Relaxed structures from a DFT study of an O vacancy near the interface of SiO2 on the polar faces of 4H-SiC

They can include metastable forms and reference structures, such as a clean host or a free molecule. Learned potentials proposed many of the starting structures, and made any amorphous part.

A periodic cell (C182H16O125Si240, charge -1, net moment 1 μB), relaxed in HSE06:
563
Lattice="10.6704 11.089 0 -11.524 11.089 0 -0.8096 0.6209 25.9901" pbc="T T T"
C 3.641 15.695 0.493
C 4.05 4.646 0.554
C 2.736 18.712 0.637
C -4.94 6.851 0.71
C 6.141 6.88 0.694
C 3.146 7.628 0.685
C -2.828 9.041 0.716
C 8.262 9.123 0.739
C -6.575 12.733 0.677
C 4.514 12.697 0.657
C 0.524 16.407 0.724
C -0.209 0.196 0.779
C 1.904 2.422 0.792
C -1.074 3.108 0.777
C -1.884 6.112 0.803
C -5.793 9.817 0.793
C -8.775 10.58 0.774
C 2.319 10.566 0.789
C -0.679 11.215 0.787
C -3.561 12.142 0.759
C 1.46 13.475 0.772
C -1.513 14.155 0.803
C 6.624 14.945 0.77
C -4.492 14.992 0.796
C -2.359 17.193 0.773
C -0.253 19.42 0.8
C 1.047 5.385 0.904
C 0.184 8.311 0.853
C 5.318 9.805 0.861
C 7.518 11.923 0.872
Si 3.21 13.971 1.238
Si 2.325 16.932 1.158
Si 2.709 5.856 1.252
Si -6.22 8.081 1.337
Si -4.063 10.332 1.287
Si 6.199 13.213 1.32
Si -7.888 14.012 1.267
Si -5.797 16.23 1.304
Si 5.324 16.192 1.286
Si -3.68 18.459 1.302
Si 1.468 19.926 1.347
Si -1.465 1.42 1.45
Si 0.652 3.711 1.376
Si -2.341 4.354 1.357
Si -3.231 7.327 1.356
Si 4.852 8.075 1.359
Si 1.885 8.823 1.388
Si -1.114 9.503 1.399
Si 4.032 11.034 1.393
Si -7.056 11.054 1.376
Si -10.041 11.803 1.411
Si 1.03 11.755 1.398
Si -4.922 13.279 1.376
Si 0.178 14.679 1.391
Si -2.791 15.435 1.389
Si -0.666 17.706 1.42
Si -1.526 20.66 1.382
Si -0.156 6.563 1.452
Si 6.992 10.266 1.543
Si -1.891 12.466 1.516
C 2.326 16.931 3.116
C -2.353 4.379 3.248
C 2.803 5.864 3.215
C -3.223 7.331 3.241
C -6.219 8.075 3.22
C -4.063 10.321 3.204
C 6.188 13.223 3.225
C -7.892 13.999 3.192
C 3.202 13.983 3.166
C -5.783 16.215 3.214
C 5.308 16.195 3.189
C -3.647 18.429 3.216
C 1.48 19.904 3.234
C -1.491 1.414 3.313
C 0.627 3.619 3.285
C -0.231 6.604 3.334
C 4.883 8.072 3.253
C 1.908 8.815 3.271
C -1.102 9.536 3.281
C -7.057 11.044 3.255
C 4.038 11.037 3.272
C -10.041 11.775 3.284
C 1.042 11.764 3.277
C -1.92 12.49 3.349
C -4.923 13.253 3.258
C 0.197 14.707 3.268
C -2.78 15.462 3.263
C -0.654 17.679 3.277
C -1.515 20.643 3.265
C 7.021 10.273 3.366
Si 2.346 4.148 3.842
Si -3.65 5.602 3.846
Si -4.504 8.577 3.837
Si 4.899 14.468 3.829
Si 1.923 15.216 3.817
Si -4.076 16.7 3.849
Si 4.027 17.428 3.813
Si 1.072 18.168 3.838
Si 0.213 1.921 3.92
Si -0.639 4.866 3.891
Si 4.463 6.347 3.873
Si 1.502 7.07 3.876
Si -1.513 7.813 3.905
Si 6.584 8.542 3.905
Si -7.487 9.314 3.866
Si 3.609 9.305 3.893
Si 0.617 10.03 3.897
Si -2.371 10.761 3.909
Si 8.741 10.78 3.925
Si -5.349 11.528 3.871
Si 5.738 11.524 3.91
Si -8.33 12.285 3.873
Si 2.759 12.269 3.868
Si -0.214 12.994 3.928
Si -3.221 13.737 3.896
Si 7.885 13.741 3.877
Si -6.208 14.493 3.858
Si -1.074 15.948 3.886
Si -1.945 18.917 3.878
Si 0.202 21.135 3.886
C -3.652 5.603 5.744
C -4.507 8.574 5.739
C 4.893 14.471 5.737
C 1.923 15.219 5.73
C -4.071 16.695 5.748
C 4.03 17.436 5.721
C 1.07 18.168 5.738
C 0.203 1.903 5.803
C 2.349 4.131 5.757
C -0.653 4.857 5.78
C 4.472 6.352 5.772
C 1.498 7.082 5.775
C -1.518 7.822 5.79
C 6.592 8.555 5.786
C -7.487 9.31 5.761
C 3.614 9.308 5.787
C -10.469 10.038 5.78
C 0.622 10.037 5.791
C -2.374 10.765 5.789
C 8.736 10.771 5.8
C -5.351 11.515 5.762
C 5.74 11.518 5.789
C -8.333 12.27 5.774
C 2.758 12.266 5.77
C -0.223 12.995 5.802
C -3.222 13.733 5.777
C 7.874 13.731 5.768
C -6.204 14.481 5.76
C -1.075 15.949 5.767
C -1.938 18.91 5.767
Si 0.643 3.637 6.382
Si -2.364 4.37 6.37
Si 2.769 5.85 6.395
Si -0.215 6.587 6.373
Si -3.232 7.335 6.363
Si -6.21 8.071 6.366
Si 4.888 8.068 6.404
Si -9.185 8.804 6.385
Si 1.909 8.802 6.402
Si -1.088 9.539 6.407
Si -4.081 10.284 6.398
Si 7.022 10.283 6.406
Si -7.057 11.033 6.393
Si 4.036 11.031 6.407
Si -10.039 11.768 6.405
Si 1.056 11.763 6.408
Si -1.943 12.493 6.388
Si 9.159 12.499 6.391
Si -4.934 13.236 6.381
Si 6.167 13.238 6.383
Si -7.906 13.992 6.396
Si 3.193 13.986 6.382
Si 0.219 14.726 6.376
Si -2.789 15.46 6.372
Si -5.782 16.209 6.375
Si 5.308 16.204 6.351
Si 2.34 16.938 6.373
Si -0.639 17.678 6.363
Si -3.65 18.418 6.378
Si -1.506 20.632 6.402
C -5.368 5.117 8.238
C -3.236 7.338 8.241
C -0.634 17.679 8.242
C 0.648 3.635 8.265
C -2.365 4.364 8.252
C 2.764 5.848 8.294
C -0.21 6.588 8.253
C -6.209 8.069 8.263
C 4.889 8.071 8.291
C -9.186 8.803 8.278
C 1.909 8.804 8.292
C -1.085 9.543 8.291
C -4.081 10.285 8.29
C 7.019 10.287 8.297
C -7.059 11.026 8.291
C 4.036 11.028 8.3
C -10.041 11.766 8.297
C 1.055 11.767 8.297
C -1.944 12.487 8.26
C 9.153 12.49 8.264
C -4.938 13.221 8.265
C 6.159 13.225 8.265
C -7.904 13.98 8.295
C 3.192 13.982 8.283
C 0.222 14.725 8.256
C -2.787 15.453 8.252
C -5.788 16.206 8.257
C 2.336 16.937 8.274
C -3.653 18.425 8.251
C -1.507 20.631 8.287
Si -1.932 6.121 8.824
Si -1.479 14.2 8.846
Si -4.526 14.95 8.84
Si 6.569 14.955 8.835
Si -2.353 17.208 8.828
Si -1.053 3.114 8.851
Si 1.056 5.352 8.913
Si -4.932 6.836 8.885
Si -7.905 7.572 8.911
Si 3.19 7.571 8.926
Si 0.199 8.306 8.904
Si -2.799 9.05 8.903
Si -5.786 9.788 8.921
Si 5.313 9.791 8.93
Si -8.762 10.529 8.914
Si 2.333 10.529 8.92
Si -11.758 11.275 8.908
Si -0.662 11.272 8.909
Si -3.646 12.012 8.916
Si 7.452 12.015 8.919
Si -6.637 12.746 8.942
Si 4.46 12.749 8.94
Si -9.61 13.498 8.926
Si 1.488 13.497 8.92
Si -7.484 15.703 8.923
Si 3.611 15.704 8.91
Si 0.631 16.443 8.904
Si -5.353 17.925 8.898
Si -0.224 19.396 8.899
Si -3.221 20.141 8.907
C -1.042 3.098 10.711
C -1.934 6.124 10.672
C -1.468 14.185 10.707
C -4.536 14.938 10.69
C 6.558 14.942 10.685
C -2.355 17.212 10.675
C 1.054 5.346 10.823
C -4.931 6.834 10.782
C -7.902 7.572 10.817
C 3.195 7.571 10.828
C 0.195 8.299 10.793
C -2.801 9.048 10.797
C -5.786 9.787 10.826
C 5.313 9.789 10.831
C -8.768 10.528 10.803
C 2.329 10.529 10.805
C -11.763 11.279 10.8
C -0.667 11.278 10.799
C -3.644 12.014 10.827
C 7.454 12.017 10.828
C -9.613 13.503 10.832
C 1.484 13.504 10.825
C -7.481 15.701 10.829
C 3.614 15.703 10.818
C 0.629 16.436 10.814
C -5.353 17.922 10.791
C -0.229 19.388 10.79
C -3.224 20.138 10.8
C -6.64 12.741 10.871
C 4.456 12.745 10.867
Si -2.363 4.358 11.09
Si -2.787 15.445 11.091
Si -5.324 5.097 11.384
Si -0.257 6.564 11.394
Si -3.214 7.301 11.383
Si -9.197 8.803 11.415
Si 1.897 8.803 11.416
Si -1.084 9.545 11.392
Si -4.076 10.282 11.438
Si 7.024 10.284 11.439
Si -10.05 11.769 11.407
Si 1.046 11.77 11.401
Si 6.181 13.259 11.448
Si 0.18 14.715 11.448
Si -5.748 16.184 11.389
Si 2.34 16.937 11.446
Si -0.68 17.654 11.394
Si -3.637 18.391 11.387
Si -1.507 20.636 11.393
Si -1.508 1.431 11.453
Si 0.605 3.625 11.455
Si 2.767 5.846 11.454
Si -6.195 8.063 11.46
Si 4.904 8.064 11.463
Si -7.074 11.001 11.479
Si 4.023 11.003 11.475
Si -1.936 12.517 11.452
Si -4.916 13.255 11.452
Si -7.92 13.993 11.5
Si 3.176 13.996 11.493
C -2.358 4.339 12.813
C -2.783 15.427 12.814
C -5.279 5.083 13.265
C -0.286 6.532 13.294
C -3.196 7.269 13.278
C -9.217 8.798 13.29
C 1.878 8.798 13.287
C -1.082 9.558 13.261
C -4.077 10.28 13.327
C 7.022 10.281 13.326
C -10.048 11.769 13.264
C 1.048 11.77 13.256
C -5.703 16.171 13.268
C -0.709 17.622 13.294
C -3.619 18.358 13.281
C -1.506 20.648 13.262
C -1.514 1.454 13.43
C 0.564 3.626 13.407
C 2.785 5.86 13.357
C -6.179 8.056 13.402
C 4.922 8.056 13.402
C -7.079 10.98 13.402
C 4.018 10.983 13.393
C -1.943 12.54 13.428
C -4.902 13.266 13.386
C 6.194 13.268 13.381
C 0.137 14.718 13.399
C 2.359 16.95 13.351
C -7.94 14.011 13.462
C 3.155 14.015 13.454
Si -0.903 4.793 13.84
Si -3.459 5.437 13.787
Si -1.501 7.813 13.84
Si -1.328 15.883 13.839
Si -3.883 16.526 13.789
Si -1.925 18.904 13.841
Si -2.741 2.882 13.871
Si -6.542 6.299 13.916
Si 4.556 6.299 13.917
Si 1.42 7.073 13.888
Si -10.478 10.048 13.88
Si 0.617 10.048 13.87
Si -2.369 10.772 13.931
Si 8.73 10.776 13.927
Si 2.734 12.24 13.948
Si -3.167 13.971 13.872
Si 0.996 18.162 13.888
Si 0.224 1.875 13.992
Si 2.247 4.196 14.033
Si -4.434 8.525 13.954
Si 6.666 8.527 13.954
Si -7.541 9.215 14.032
Si 3.556 9.218 14.02
Si -5.356 11.516 13.964
Si 5.74 11.518 13.954
Si -8.364 12.237 13.961
Si -0.204 12.966 13.978
Si -6.174 14.505 13.959
Si 4.921 14.505 13.954
Si 1.818 15.288 14.03
C -2.378 4.408 15.129
C -2.8 15.497 15.129
H 1.256 7.149 15.334
H 0.838 18.233 15.336
O -6.309 6.161 15.546
O 4.794 6.164 15.545
O -1.559 7.936 15.47
O -10.428 10.213 15.525
O 0.665 10.218 15.512
O -1.981 19.033 15.472
O 1.99 4.479 15.647
O -4.11 8.552 15.585
O 6.994 8.558 15.585
O 3.328 8.941 15.636
O -2.365 10.499 15.562
O 8.735 10.509 15.557
O -5.472 11.513 15.58
O 5.618 11.515 15.568
O -8.577 12.116 15.591
O 2.521 12.124 15.577
O -0.006 12.755 15.638
O -6.011 14.72 15.59
O 5.077 14.717 15.585
O 1.555 15.579 15.645
O 0.422 1.656 15.653
O -7.769 8.936 15.652
Si -2.616 8.987 16.124
Si -3.036 20.088 16.12
H -2.395 4.447 16.214
Si -10.001 11.632 16.217
Si 1.094 11.64 16.192
H -2.816 15.538 16.214
Si -6.343 16.006 16.514
Si 4.745 16 16.513
H -0.727 1.742 17.095
Si 2.394 5.133 17.078
O 2.436 6.746 17.065
Si -8.031 8.247 17.111
Si 3.071 8.238 17.086
Si -5.319 11.824 17.143
Si 5.769 11.819 17.129
H -1.14 12.848 17.071
Si 1.958 16.226 17.082
O 2.007 17.84 17.084
O -4.086 12.847 17.311
O 6.992 12.851 17.304
O -7.651 15.662 17.395
O 3.435 15.657 17.392
O -4.849 5.267 17.657
O -2.365 8.904 17.692
O -6.649 12.543 17.737
O 4.433 12.524 17.726
O -5.264 16.372 17.651
O -2.782 20.022 17.688
O -6.584 8.189 17.815
O 4.526 8.169 17.773
O 6.054 10.39 17.845
O -9.888 11.488 17.818
O 1.205 11.498 17.788
O -1.122 1.504 17.942
O -5.047 10.397 17.871
O -1.52 12.621 17.929
O 2.062 9.09 18.02
O -9.032 9.096 18.057
O 1.493 4.593 18.302
O 1.059 15.68 18.309
Si -2.931 13.225 18.372
Si 8.141 13.208 18.38
O -2.424 3.74 18.512
O -2.83 14.845 18.501
Si 5.562 9.056 18.621
O -2.178 6.444 18.737
Si -5.537 9.067 18.659
O -2.609 17.535 18.661
Si -2.729 7.957 18.946
Si -9.632 10.316 18.937
Si 1.43 10.304 18.881
Si -3.144 19.045 18.918
O -4.753 19.164 19.048
O -4.339 8.061 19.058
Si -6.985 13.306 19.13
Si 4.088 13.284 19.117
Si -5.254 5.011 19.246
O 2.528 13.678 19.228
Si -5.66 16.122 19.244
O -8.54 13.705 19.256
O 5.02 14.546 19.396
O -6.047 14.568 19.397
Si -2.44 5.028 19.497
Si -2.847 16.143 19.468
Si 1.86 3.708 19.623
O 0.008 10.002 19.564
Si 1.432 14.783 19.621
H -6.71 17.015 19.723
H 4.367 16.996 19.721
O -0.366 21.093 19.66
O -3.364 12.524 19.762
O 7.69 12.488 19.758
O 4.813 9.546 19.949
O -6.239 9.564 20.012
O 0.498 2.956 20.078
O -3.916 5.194 20.138
O 2.439 10.639 20.116
O -4.315 16.31 20.126
O -8.595 10.658 20.154
O 0.075 14.082 20.153
O -2.439 19.59 20.247
O -2.062 8.57 20.267
O 4.47 12.227 20.266
O -6.579 12.257 20.278
Si 3.979 10.738 20.62
O -1.75 15.93 20.626
O -1.357 4.763 20.656
Si -7.053 10.776 20.681
Si -1.009 9.68 20.777
Si -1.437 20.718 20.811
O 2.381 4.662 20.852
O 1.999 15.704 20.855
Si -0.53 3.484 21.223
O 9.181 10.88 21.276
O -1.849 10.965 21.282
Si -2.858 12.232 21.262
Si 8.188 12.159 21.256
Si -0.958 14.669 21.268
O -1.566 2.344 21.689
O -2.001 13.535 21.712
O 0.926 6.613 21.817
O 0.643 17.733 21.776
O -0.163 9.04 21.996
O -0.647 20.061 22.067
Si 1.585 5.175 22.188
O 4.377 10.625 22.177
O -6.605 10.716 22.236
O 6.846 11.926 22.165
O -4.173 11.998 22.189
Si 1.233 16.274 22.172
O 0.43 4.042 22.397
O -0.022 15.261 22.467
Si 0.11 7.648 22.754
Si -0.227 18.675 22.765
Si 5.567 11.339 23.009
O -1.342 6.987 23.103
Si -5.467 11.535 23.073
O -1.57 17.856 23.194
O 2.434 5.431 23.536
O 2.13 16.455 23.502
O 4.835 12.433 23.943
O -6.227 12.705 23.853
O 6.183 10.184 23.999
O -2.874 4.676 24.144
O 0.988 7.886 24.096
O -2.729 15.554 24.128
O 0.724 18.924 24.054
O 3.814 14.713 24.236
O -7.474 14.772 24.248
O -6.037 5.993 24.306
Si -1.815 5.973 24.254
O 3.743 8.03 24.267
O -7.174 8.199 24.289
O -4.432 8.238 24.304
O -8.829 10.073 24.328
O -4.936 10.636 24.289
O 8.729 10.739 24.326
O -11.071 11.483 24.326
O -1.779 13.132 24.337
O -6.527 17.007 24.345
O -1.356 2.294 24.352
O 2.313 10.055 24.374
O -2.393 10.39 24.36
O -0.007 11.28 24.363
O -8.799 12.618 24.368
O 2.232 12.63 24.37
Si -1.995 16.985 24.48
O -0.609 4.911 24.593
Si 3.295 16.182 24.602
Si 3.586 5.144 24.651
Si -5.796 7.51 24.836
Si 5.197 7.473 24.782
Si -8.68 8.538 24.78
Si 2.307 8.501 24.824
Si 3.695 13.215 24.77
Si -7.395 13.292 24.783
Si -0.977 0.824 24.917
Si -1.722 3.745 24.93
Si -3.782 9.668 24.854
Si -9.589 11.344 24.924
Si 1.493 11.306 24.935
Si -1.474 11.642 24.918
Si 7.31 10.591 25.088
Si -2.736 14.218 25.076
O -0.596 16.789 25.313
O -3.074 17.884 25.314
O -2.411 6.958 25.392
O -4.074 13.232 25.374
O 6.943 12.178 25.481
H 1.052 3.052 25.685
H -4.789 4.479 25.666
H -6.63 10.451 25.69
H 0.568 14.095 25.668
H -5.288 15.602 25.691
H -1.096 20.015 25.695
H -0.638 8.861 25.751
H 4.569 10.448 25.758
